Relaxed point defects in KLa2AlSe5 (I4/mcm)

Each is one defect in a periodic cell, named by the atoms that it adds and removes. Nearby atoms may have rearranged, and its site needn't be the most stable one. Unless it was free, the lattice is the bulk crystal's, which may come from another functional.

One Se vacancy (Al8K8La16Se39, net moment 1.2 μB), relaxed in r2SCAN:
71
Lattice="-8.3891 -8.3891 0 8.3891 -8.3891 0 0 -16.7783 14.1381" pbc="T T T"
La -1.519 -13.732 0
La 1.272 -11.239 0
La 5.343 -9.908 0
La -2.85 -9.661 0
Se 0 -8.389 0
La 2.85 -7.117 0
La -5.343 -6.87 0
La -1.272 -5.539 0
Se -4.195 -4.195 0
Se 4.195 -4.195 0
La 1.519 -3.046 0
Se -2.831 -15.743 1.846
Se 1.035 -13.947 1.846
Se 7.354 -11.22 1.846
Se -5.558 -9.424 1.846
Se -1.247 -11.306 1.964
Se 2.916 -9.636 1.964
Se -2.916 -7.142 1.964
Se 1.247 -5.473 1.964
Al 4.158 -16.754 3.511
Al -0.024 -12.62 3.511
Al -8.365 -12.547 3.511
Al 4.231 -8.413 3.511
K -4.195 -12.584 3.61
K 4.195 -12.584 3.61
K 0 -8.389 3.568
K 0 -16.778 3.706
Se 1.25 -19.754 5.133
Se -2.976 -18.028 5.133
Se -5.379 -15.568 5.114
Se 2.976 -15.528 5.133
Se -1.25 -13.803 5.133
Se 7.179 -13.768 5.114
Se 1.21 -11.399 5.114
Se -3.01 -9.599 5.114
La 1.386 -22.337 7.069
La -1.342 -19.618 7.069
La -5.559 -18.164 7.069
La 2.84 -18.12 7.069
Se 0 -16.778 7.069
La -2.84 -15.437 7.069
La 5.559 -15.392 7.069
La 1.342 -13.939 7.069
Se -4.195 -12.584 7.069
Se 4.195 -12.584 7.069
La -1.386 -11.219 7.069
Se 0 -8.389 7.069
Se 3.01 -23.957 9.024
Se -1.21 -22.157 9.024
Se -7.179 -19.789 9.024
Se 1.25 -19.754 9.005
Se -2.976 -18.028 9.005
Se 5.379 -17.988 9.024
Se 2.976 -15.528 9.005
Se -1.25 -13.803 9.005
K 0 -16.778 10.432
K -4.195 -20.973 10.528
K 4.195 -20.973 10.528
K 0 -25.167 10.57
Al -4.231 -25.143 10.627
Al 8.365 -21.009 10.627
Al 0.024 -20.936 10.627
Al -4.158 -16.802 10.627
Se -1.247 -28.084 12.174
Se 2.916 -26.415 12.174
Se -2.916 -23.92 12.174
Se 1.247 -22.251 12.174
Se 5.558 -24.132 12.293
Se -7.354 -22.336 12.293
Se -1.035 -19.61 12.293
Se 2.831 -17.814 12.293
